Relaxed structures: amorphous Hf0.6Ta0.4O1.6N0.4 on GaN

The learned potential PET-MAD made the insulator by melting and quenching. DFT then relaxed each cell, the stacks only partly.

A periodic stack with two interfaces, and hydrogen caps where the channel is cut (Ga120H18Hf21N136O62Ta14), relaxed in r2SCAN:
371
Lattice="9.5674 5.5237 0 -9.5674 5.5237 0 0 0 44.458" pbc="T T T"
Ga 1.53 2.788 0.017
Ga 4.733 2.784 0.048
Ga 6.368 5.522 0.047
Ga 4.749 8.271 0.014
Ga -3.226 5.54 0.066
Ga 3.161 5.521 0.056
Ga -6.412 5.554 0.078
Ga 1.544 8.308 0.068
N -0.058 1.863 0.632
N -4.823 4.603 0.643
N -1.61 4.623 0.603
N 1.545 4.623 0.629
N -0.042 7.383 0.646
N 3.139 7.37 0.637
N 3.137 1.878 0.659
N -8.013 4.631 0.674
N 4.766 4.615 0.661
N 7.953 4.592 0.661
N -3.223 7.401 0.653
N 6.348 7.363 0.669
Ga -3.188 1.841 2.602
Ga -0.01 1.841 2.582
Ga 3.182 1.85 2.607
Ga -4.788 4.602 2.599
Ga -1.589 4.605 2.572
Ga 1.581 4.607 2.582
Ga 4.786 4.604 2.606
Ga -3.187 7.378 2.592
Ga -0.012 7.366 2.583
Ga 3.182 7.367 2.595
Ga -1.593 10.12 2.59
Ga 1.584 10.132 2.606
N 0 0 3.237
N -4.784 2.762 3.237
N -1.595 2.762 3.237
N 1.595 2.762 3.237
N 4.784 2.762 3.237
N -6.378 5.524 3.237
N -3.189 5.524 3.237
N 0 5.524 3.237
N 3.189 5.524 3.237
N 6.378 5.524 3.237
N -1.595 8.286 3.237
N 1.595 8.286 3.237
Ga 0 0 5.194
Ga -4.784 2.762 5.194
Ga -1.595 2.762 5.194
Ga 1.595 2.762 5.194
Ga 4.784 2.762 5.194
Ga -6.378 5.524 5.194
Ga -3.189 5.524 5.194
Ga 0 5.524 5.194
Ga 3.189 5.524 5.194
Ga 6.378 5.524 5.194
Ga -1.595 8.286 5.194
Ga 1.595 8.286 5.194
N -3.189 1.841 5.835
N 0 1.841 5.835
N 3.189 1.841 5.835
N -7.973 4.603 5.835
N -4.784 4.603 5.835
N -1.595 4.603 5.835
N 1.595 4.603 5.835
N 4.784 4.603 5.835
N 7.973 4.603 5.835
N -3.189 7.365 5.835
N 0 7.365 5.835
N 3.189 7.365 5.835
Ga -3.189 1.841 7.792
Ga 0 1.841 7.792
Ga 3.189 1.841 7.792
Ga -7.973 4.603 7.792
Ga -4.784 4.603 7.792
Ga -1.595 4.603 7.792
Ga 1.595 4.603 7.792
Ga 4.784 4.603 7.792
Ga 7.973 4.603 7.792
Ga -3.189 7.365 7.792
Ga 0 7.365 7.792
Ga 3.189 7.365 7.792
N 0 0 8.432
N -4.784 2.762 8.432
N -1.595 2.762 8.432
N 1.595 2.762 8.432
N 4.784 2.762 8.432
N -6.378 5.524 8.432
N -3.189 5.524 8.432
N 0 5.524 8.432
N 3.189 5.524 8.432
N 6.378 5.524 8.432
N -1.595 8.286 8.432
N 1.595 8.286 8.432
Ga 0 0 10.389
Ga -4.784 2.762 10.389
Ga -1.595 2.762 10.389
Ga 1.595 2.762 10.389
Ga 4.784 2.762 10.389
Ga -6.378 5.524 10.389
Ga -3.189 5.524 10.389
Ga 0 5.524 10.389
Ga 3.189 5.524 10.389
Ga 6.378 5.524 10.389
Ga -1.595 8.286 10.389
Ga 1.595 8.286 10.389
N -3.189 1.841 11.029
N 0 1.841 11.029
N 3.189 1.841 11.029
N -7.973 4.603 11.029
N -4.784 4.603 11.029
N -1.595 4.603 11.029
N 1.595 4.603 11.029
N 4.784 4.603 11.029
N 7.973 4.603 11.029
N -3.189 7.365 11.029
N 0 7.365 11.029
N 3.189 7.365 11.029
H -3.189 1.841 12.049
H 0 1.841 12.049
H 3.189 1.841 12.049
H -7.973 4.603 12.049
H -1.595 4.603 12.049
H 4.784 4.603 12.049
H -3.189 7.365 12.049
H 0 7.365 12.049
H 3.189 7.365 12.049
H -3.189 1.841 16.009
H 0 1.841 16.009
H 3.189 1.841 16.009
H -7.973 4.603 16.009
H -1.595 4.603 16.009
H 4.784 4.603 16.009
H -3.189 7.365 16.009
H 0 7.365 16.009
H 3.189 7.365 16.009
N -3.189 1.841 17.029
N 0 1.841 17.029
N 3.189 1.841 17.029
N -7.973 4.603 17.029
N -4.784 4.603 17.029
N -1.595 4.603 17.029
N 1.595 4.603 17.029
N 4.784 4.603 17.029
N 7.973 4.603 17.029
N -3.189 7.365 17.029
N 0 7.365 17.029
N 3.189 7.365 17.029
Ga 0 0 17.669
Ga -4.784 2.762 17.669
Ga -1.595 2.762 17.669
Ga 1.595 2.762 17.669
Ga 4.784 2.762 17.669
Ga -6.378 5.524 17.669
Ga -3.189 5.524 17.669
Ga 0 5.524 17.669
Ga 3.189 5.524 17.669
Ga 6.378 5.524 17.669
Ga -1.595 8.286 17.669
Ga 1.595 8.286 17.669
N 0 0 19.626
N -4.784 2.762 19.626
N -1.595 2.762 19.626
N 1.595 2.762 19.626
N 4.784 2.762 19.626
N -6.378 5.524 19.626
N -3.189 5.524 19.626
N 0 5.524 19.626
N 3.189 5.524 19.626
N 6.378 5.524 19.626
N -1.595 8.286 19.626
N 1.595 8.286 19.626
Ga -3.189 1.841 20.266
Ga 0 1.841 20.266
Ga 3.189 1.841 20.266
Ga -7.973 4.603 20.266
Ga -4.784 4.603 20.266
Ga -1.595 4.603 20.266
Ga 1.595 4.603 20.266
Ga 4.784 4.603 20.266
Ga 7.973 4.603 20.266
Ga -3.189 7.365 20.266
Ga 0 7.365 20.266
Ga 3.189 7.365 20.266
N -3.189 1.841 22.223
N 0 1.841 22.223
N 3.189 1.841 22.223
N -7.973 4.603 22.223
N -4.784 4.603 22.223
N -1.595 4.603 22.223
N 1.595 4.603 22.223
N 4.784 4.603 22.223
N 7.973 4.603 22.223
N -3.189 7.365 22.223
N 0 7.365 22.223
N 3.189 7.365 22.223
Ga 0 0 22.863
Ga -4.784 2.762 22.863
Ga -1.595 2.762 22.863
Ga 1.595 2.762 22.863
Ga 4.784 2.762 22.863
Ga -6.378 5.524 22.863
Ga -3.189 5.524 22.863
Ga 0 5.524 22.863
Ga 3.189 5.524 22.863
Ga 6.378 5.524 22.863
Ga -1.595 8.286 22.863
Ga 1.595 8.286 22.863
N 0 0 24.82
N -4.784 2.762 24.82
N -1.595 2.762 24.82
N 1.595 2.762 24.82
N 4.784 2.762 24.82
N -6.378 5.524 24.82
N -3.189 5.524 24.82
N 0 5.524 24.82
N 3.189 5.524 24.82
N 6.378 5.524 24.82
N -1.595 8.286 24.82
N 1.595 8.286 24.82
Ga -7.972 4.605 25.44
Ga -4.779 4.593 25.44
Ga 3.197 7.361 25.447
Ga -3.193 1.843 25.475
Ga -0.01 1.836 25.454
Ga -1.589 4.602 25.459
Ga 1.598 4.615 25.451
Ga 4.778 4.595 25.5
Ga -6.352 7.37 25.461
Ga -3.181 7.366 25.483
Ga 0.002 7.361 25.48
Ga -1.583 10.123 25.473
N 0.006 1.829 27.409
N -7.939 4.613 27.373
N -4.771 4.572 27.356
N -1.55 4.591 27.39
N 1.627 4.602 27.394
N 3.216 7.336 27.367
N 6.387 7.349 27.424
N -6.285 7.382 27.427
N -3.115 7.357 27.428
N -1.528 10.109 27.427
N 4.786 4.578 27.484
N 0.055 7.34 27.451
Ga 1.631 2.75 27.896
Ga -6.328 5.516 27.937
Ga -1.588 2.764 28.039
Ga -3.176 5.492 28.037
Ga 6.421 5.478 28.023
Ga 1.668 8.29 27.987
Ga -9.512 5.525 28.07
Ga 0.034 5.491 28.057
Ga 3.192 5.541 28.087
Ga -1.526 8.272 28.102
Ga 4.767 8.275 28.084
Ga -4.661 8.268 28.185
O 1.657 2.698 29.742
O 6.534 5.456 29.849
O -6.226 5.639 29.827
O 1.845 8.434 29.815
O -1.772 2.774 29.909
N -3.24 5.227 29.851
O 0.04 5.166 29.927
O -9.104 5.528 29.909
O 2.824 5.69 29.938
O -1.255 8.408 29.95
O -4.131 8.232 29.993
N 4.607 8.174 29.974
Hf 6.323 7.125 30.746
Hf -7.583 6.526 30.931
Hf 1.571 4.252 31.028
Hf -4.816 4.617 30.992
Hf -1.707 4.649 30.974
Hf 0.364 9.242 31.114
Ta 3.006 7.362 31.21
Ta -2.821 8.285 31.357
O -2.181 6.567 31.999
O 2.55 2.67 32.118
O -0.065 3.573 32.091
O 4.702 6.625 32.065
O 1.348 7.793 32.077
O -1.408 9.58 32.158
N -3.201 3.876 32.274
N -8.052 5.08 32.298
O 2.409 5.574 32.37
O -4.967 6.235 32.384
O 3.784 8.836 32.399
O 7.018 6.888 32.651
N 5.786 3.434 32.908
Ta -4.164 2.486 33.481
Hf 4.074 2.428 33.575
Hf 7.229 5.096 33.718
Hf -3.271 5.64 33.669
Hf 0.187 2.509 33.883
O -0.476 0.53 34.069
Ta -8.253 5.1 34.199
Ta 2.647 5.573 34.238
O 1.887 1.485 34.441
O 1.077 4.312 34.388
O -1.491 5.786 34.612
O 3.673 7.208 34.553
O 3.698 4.135 34.721
N -3.899 4.032 34.81
O 0.257 9.172 34.804
O -4.579 6.686 34.925
N 6.288 6.805 35.054
O -6.769 4.458 35.285
O 1.442 6.451 35.432
N -0.941 3.091 35.451
O 7.324 4.296 35.564
Ta -0.19 5.058 35.78
Ta -2.863 2.764 36.149
Hf -5.131 5.219 36.322
Hf 2.869 7.872 36.447
Hf -0.664 8.619 36.571
O -4.897 3.187 36.948
O -0.367 6.585 36.967
O 1.069 4.104 37.239
Ta 7.02 5.396 37.201
O -1.607 4.475 37.307
O 3.24 6.221 37.414
O 1.285 8.782 37.405
O 3.897 2.684 37.484
N -2.265 1.748 37.696
N -2.345 7.858 37.664
O 0.875 1.198 37.841
N -0.918 10.234 37.841
Hf -0.335 2.692 37.942
Hf 2.949 4.327 37.906
O -6.447 5.201 37.916
O 5.538 4.631 38.049
N -3.93 5.766 38.019
Ta -1.793 6.166 38.353
Hf -8.448 4.933 38.616
Hf -4.075 8.133 38.669
Ta -5.117 5.141 39.428
O -0.265 6.316 39.508
O -0.364 3.11 39.842
N 3.027 4.042 39.993
O -6.954 4.335 40.149
O -3.993 3.833 40.207
O -2.548 6.58 40.182
N -5.087 6.868 40.315
O 4.946 6.444 40.38
O -3.181 9.131 40.433
O 0.008 9.478 40.443
O 1.468 1.043 40.574
O 7.769 6.41 40.578
O 2.013 6.96 40.618
Ta 3.335 5.746 40.94
Hf 0.09 7.226 41.214
Hf -3.465 2.266 41.286
Hf 2.966 2.376 41.278
Ta 7.714 4.64 41.407
Hf -0.223 1.989 41.452
Ta -8.02 4.715 41.745
Ta -3.36 7.315 41.685
N 9.431 5.525 42.528
N -1.73 8.302 42.455
O -1.778 2.719 42.578
O 1.388 2.748 42.605
O 0.045 5.854 42.568
O -4.974 8.167 42.617
O 3.276 5.269 42.705
O 6.54 5.42 42.667
O -6.684 5.667 42.697
O -3.332 5.791 42.714
O 4.835 8.077 42.684
O 1.403 8.564 42.663
Ga -1.665 2.779 44.45
Ga 9.507 5.538 44.436
Ga -0.024 5.567 44.365
Ga -1.614 8.297 44.384

A periodic stack with two interfaces, and hydrogen caps where the channel is cut (Ga120H18Hf21N136O62Ta14), relaxed in r2SCAN:
371
Lattice="9.5674 5.5237 0 -9.5674 5.5237 0 0 0 44.7746" pbc="T T T"
Ga 1.549 2.772 0.008
Ga -6.396 5.488 0.034
Ga 3.157 5.53 0.001
Ga 4.773 2.796 0.112
Ga -3.228 5.528 0.089
Ga 6.36 5.561 0.055
Ga -1.62 8.278 0.06
N 3.165 7.395 0.534
N -0.014 1.825 0.624
N 3.156 1.839 0.591
N -1.592 4.602 0.584
N 1.57 4.609 0.638
N 7.966 4.61 0.601
N -0.01 7.356 0.63
N 1.554 10.128 0.644
N -3.186 1.868 0.685
N -4.808 4.591 0.671
N 4.749 4.645 0.689
N -3.209 7.381 0.717
Ga 3.185 7.376 2.545
Ga -0.005 1.832 2.575
Ga 3.18 1.838 2.585
Ga -3.188 1.85 2.604
Ga -4.789 4.596 2.605
Ga -1.588 4.6 2.571
Ga 1.591 4.606 2.591
Ga 4.779 4.615 2.617
Ga 7.979 4.609 2.573
Ga -3.188 7.369 2.633
Ga 0.005 7.363 2.582
Ga 1.581 10.125 2.578
N 0 0 3.237
N -4.784 2.762 3.237
N -1.595 2.762 3.237
N 1.595 2.762 3.237
N 4.784 2.762 3.237
N -6.378 5.524 3.237
N -3.189 5.524 3.237
N 0 5.524 3.237
N 3.189 5.524 3.237
N 6.378 5.524 3.237
N -1.595 8.286 3.237
N 1.595 8.286 3.237
Ga 0 0 5.194
Ga -4.784 2.762 5.194
Ga -1.595 2.762 5.194
Ga 1.595 2.762 5.194
Ga 4.784 2.762 5.194
Ga -6.378 5.524 5.194
Ga -3.189 5.524 5.194
Ga 0 5.524 5.194
Ga 3.189 5.524 5.194
Ga 6.378 5.524 5.194
Ga -1.595 8.286 5.194
Ga 1.595 8.286 5.194
N -3.189 1.841 5.835
N 0 1.841 5.835
N 3.189 1.841 5.835
N -7.973 4.603 5.835
N -4.784 4.603 5.835
N -1.595 4.603 5.835
N 1.595 4.603 5.835
N 4.784 4.603 5.835
N 7.973 4.603 5.835
N -3.189 7.365 5.835
N 0 7.365 5.835
N 3.189 7.365 5.835
Ga -3.189 1.841 7.792
Ga 0 1.841 7.792
Ga 3.189 1.841 7.792
Ga -7.973 4.603 7.792
Ga -4.784 4.603 7.792
Ga -1.595 4.603 7.792
Ga 1.595 4.603 7.792
Ga 4.784 4.603 7.792
Ga 7.973 4.603 7.792
Ga -3.189 7.365 7.792
Ga 0 7.365 7.792
Ga 3.189 7.365 7.792
N 0 0 8.432
N -4.784 2.762 8.432
N -1.595 2.762 8.432
N 1.595 2.762 8.432
N 4.784 2.762 8.432
N -6.378 5.524 8.432
N -3.189 5.524 8.432
N 0 5.524 8.432
N 3.189 5.524 8.432
N 6.378 5.524 8.432
N -1.595 8.286 8.432
N 1.595 8.286 8.432
Ga 0 0 10.389
Ga -4.784 2.762 10.389
Ga -1.595 2.762 10.389
Ga 1.595 2.762 10.389
Ga 4.784 2.762 10.389
Ga -6.378 5.524 10.389
Ga -3.189 5.524 10.389
Ga 0 5.524 10.389
Ga 3.189 5.524 10.389
Ga 6.378 5.524 10.389
Ga -1.595 8.286 10.389
Ga 1.595 8.286 10.389
N -3.189 1.841 11.029
N 0 1.841 11.029
N 3.189 1.841 11.029
N -7.973 4.603 11.029
N -4.784 4.603 11.029
N -1.595 4.603 11.029
N 1.595 4.603 11.029
N 4.784 4.603 11.029
N 7.973 4.603 11.029
N -3.189 7.365 11.029
N 0 7.365 11.029
N 3.189 7.365 11.029
H -3.189 1.841 12.049
H 0 1.841 12.049
H 3.189 1.841 12.049
H -7.973 4.603 12.049
H -1.595 4.603 12.049
H 4.784 4.603 12.049
H -3.189 7.365 12.049
H 0 7.365 12.049
H 3.189 7.365 12.049
H -3.189 1.841 16.009
H 0 1.841 16.009
H 3.189 1.841 16.009
H -7.973 4.603 16.009
H -1.595 4.603 16.009
H 4.784 4.603 16.009
H -3.189 7.365 16.009
H 0 7.365 16.009
H 3.189 7.365 16.009
N -3.189 1.841 17.029
N 0 1.841 17.029
N 3.189 1.841 17.029
N -7.973 4.603 17.029
N -4.784 4.603 17.029
N -1.595 4.603 17.029
N 1.595 4.603 17.029
N 4.784 4.603 17.029
N 7.973 4.603 17.029
N -3.189 7.365 17.029
N 0 7.365 17.029
N 3.189 7.365 17.029
Ga 0 0 17.669
Ga -4.784 2.762 17.669
Ga -1.595 2.762 17.669
Ga 1.595 2.762 17.669
Ga 4.784 2.762 17.669
Ga -6.378 5.524 17.669
Ga -3.189 5.524 17.669
Ga 0 5.524 17.669
Ga 3.189 5.524 17.669
Ga 6.378 5.524 17.669
Ga -1.595 8.286 17.669
Ga 1.595 8.286 17.669
N 0 0 19.626
N -4.784 2.762 19.626
N -1.595 2.762 19.626
N 1.595 2.762 19.626
N 4.784 2.762 19.626
N -6.378 5.524 19.626
N -3.189 5.524 19.626
N 0 5.524 19.626
N 3.189 5.524 19.626
N 6.378 5.524 19.626
N -1.595 8.286 19.626
N 1.595 8.286 19.626
Ga -3.189 1.841 20.266
Ga 0 1.841 20.266
Ga 3.189 1.841 20.266
Ga -7.973 4.603 20.266
Ga -4.784 4.603 20.266
Ga -1.595 4.603 20.266
Ga 1.595 4.603 20.266
Ga 4.784 4.603 20.266
Ga 7.973 4.603 20.266
Ga -3.189 7.365 20.266
Ga 0 7.365 20.266
Ga 3.189 7.365 20.266
N -3.189 1.841 22.223
N 0 1.841 22.223
N 3.189 1.841 22.223
N -7.973 4.603 22.223
N -4.784 4.603 22.223
N -1.595 4.603 22.223
N 1.595 4.603 22.223
N 4.784 4.603 22.223
N 7.973 4.603 22.223
N -3.189 7.365 22.223
N 0 7.365 22.223
N 3.189 7.365 22.223
Ga 0 0 22.863
Ga -4.784 2.762 22.863
Ga -1.595 2.762 22.863
Ga 1.595 2.762 22.863
Ga 4.784 2.762 22.863
Ga -6.378 5.524 22.863
Ga -3.189 5.524 22.863
Ga 0 5.524 22.863
Ga 3.189 5.524 22.863
Ga 6.378 5.524 22.863
Ga -1.595 8.286 22.863
Ga 1.595 8.286 22.863
N 0 0 24.82
N -4.784 2.762 24.82
N -1.595 2.762 24.82
N 1.595 2.762 24.82
N 4.784 2.762 24.82
N -6.378 5.524 24.82
N -3.189 5.524 24.82
N 0 5.524 24.82
N 3.189 5.524 24.82
N 6.378 5.524 24.82
N -1.595 8.286 24.82
N 1.595 8.286 24.82
Ga 0.015 1.849 25.446
Ga -1.598 4.609 25.441
Ga -7.962 4.605 25.459
Ga -4.789 4.608 25.471
Ga 1.61 4.6 25.489
Ga 4.792 4.599 25.489
Ga 7.969 4.604 25.479
Ga -6.374 7.366 25.488
Ga -3.195 7.365 25.473
Ga 0.003 7.362 25.463
Ga 3.184 7.359 25.498
Ga 6.37 7.354 25.454
N 0.039 1.873 27.381
N -7.946 4.62 27.387
N -4.782 4.614 27.412
N -1.597 4.602 27.391
N 4.838 4.58 27.441
N 0.004 7.326 27.41
N 6.374 7.33 27.393
N -6.35 7.379 27.431
N -3.183 7.352 27.435
N 1.645 4.6 27.457
N 3.183 7.349 27.464
N -1.578 10.118 27.459
Ga -1.595 2.744 27.918
Ga 0.038 0.026 27.97
Ga -3.188 5.506 28.038
Ga 0.023 5.468 27.997
Ga -1.575 8.262 28.03
Ga 4.793 8.277 28.041
Ga 1.628 2.763 28.133
Ga -6.373 5.545 28.111
Ga 3.254 5.505 28.149
Ga 6.39 5.521 28.134
Ga -4.764 8.279 28.108
Ga 1.586 8.308 28.091
O 0.063 0.272 29.816
O -1.6 2.744 29.759
O -4.666 2.936 29.836
O 1.861 2.743 29.949
O -0.077 5.337 29.904
O 3.665 5.321 29.917
O -1.666 7.946 29.895
N 1.191 8.508 29.906
O -3.158 5.434 29.958
N -6.419 5.604 30.024
O 6.53 5.611 30.025
O -4.64 8.132 30.015
Hf 0.085 7.111 30.831
Hf -1.464 1.018 30.969
Hf -4.926 4.425 30.988
Hf 1.427 10.203 30.98
Hf 3.151 1.95 31.131
Hf -1.592 4.311 31.096
Ta -3.031 7.321 31.217
Hf 4.801 5.025 31.431
O 3.063 9.154 31.906
N -1.564 6.306 32.071
O -1.232 2.67 32.215
O -3.312 4.052 32.202
O -4.584 6.569 32.191
N -3.112 8.876 32.347
N -0.343 10.557 32.287
O -7.516 6.289 32.447
O 3.651 3.461 32.555
N 3.535 6.11 32.636
O 0.886 7.256 32.641
N 6.6 6.151 32.675
Ta 7.606 4.687 33.342
Ta 2.964 7.797 33.386
Hf -2.979 2.594 33.553
O 0.643 4.713 33.746
Hf 2.662 4.742 33.996
Ta -8.622 5.781 34.004
Hf -0.487 6.452 34.013
O 4.654 8.336 33.997
O 1.688 9.313 34.019
Hf -4.15 7.924 34.153
O 0.452 1.97 34.333
O -2.679 6.581 34.67
O 8.754 5.244 34.878
O -2.83 9.267 34.885
O -1.988 3.182 35.076
O 4.304 3.98 35.106
N 2.424 6.761 35.085
O -0.386 8.057 35.217
Hf -0.067 3.464 35.627
O -7.609 5.537 35.645
O 1.966 3.529 35.704
O -5.24 7.098 35.765
O -0.517 5.424 35.87
Hf 1.308 8.918 36.009
Hf -2.254 6.05 36.637
Hf -1.614 9.562 36.577
O 5.115 6.737 36.651
Ta 3.538 3.229 36.786
O 3.271 9.01 36.751
Hf -5.954 5.492 36.932
Ta 3.296 6.822 36.852
O -3.951 5.23 37.343
O 0.179 9.852 37.272
O 3.134 5.016 37.424
N -2.158 7.794 37.511
O 0.002 3.085 37.643
O 2.495 1.717 37.758
O 1.466 7.507 37.752
O -2.474 2.429 37.926
N 6.81 4.891 38.103
N 4.516 2.896 38.539
O -1.734 5.031 38.538
Hf 5.876 6.607 38.546
O 3.758 7.191 38.885
Ta -1.216 3.225 39.041
O -5.738 5.506 38.974
Hf -3.113 8.705 39.044
Hf -3.566 5.367 39.49
Ta -6.33 7.246 39.602
Ta 2.019 7.769 39.553
O 0.392 8.647 40.335
N -1.42 1.63 40.411
N -3.207 3.644 40.377
O 2.837 9.173 40.528
O 0.263 3.69 40.574
O 1.477 6.271 40.648
O 5.418 6.359 40.644
N -2.115 6.806 40.589
N -7.899 6.478 40.715
O 3.077 3.673 40.814
O -4.796 6.729 40.786
O 6.214 3.639 41.007
Ta -3.117 2.232 41.643
Ta 0.041 1.685 41.66
Ta 1.589 4.503 41.683
Hf -0.304 7.313 41.651
Ta -7.819 4.696 41.79
Hf 4.878 4.793 41.883
Ta -3.363 7.296 42.005
N 0.142 0.086 42.746
O 0.243 5.641 42.841
O -1.536 2.532 42.892
O -4.366 2.797 42.935
O 1.246 2.993 42.914
O 3.072 5.264 42.904
O 1.176 8.493 42.854
O -6.534 5.159 42.992
O 6.149 5.744 43.028
O -1.685 8.008 42.984
O 4.967 3.021 43.072
O -3.404 5.787 43.08
Ga 9.556 5.516 44.648
Ga -4.755 2.777 44.721
Ga -0.004 5.533 44.721
Ga 1.537 8.318 44.688
Ga -1.606 2.742 44.753
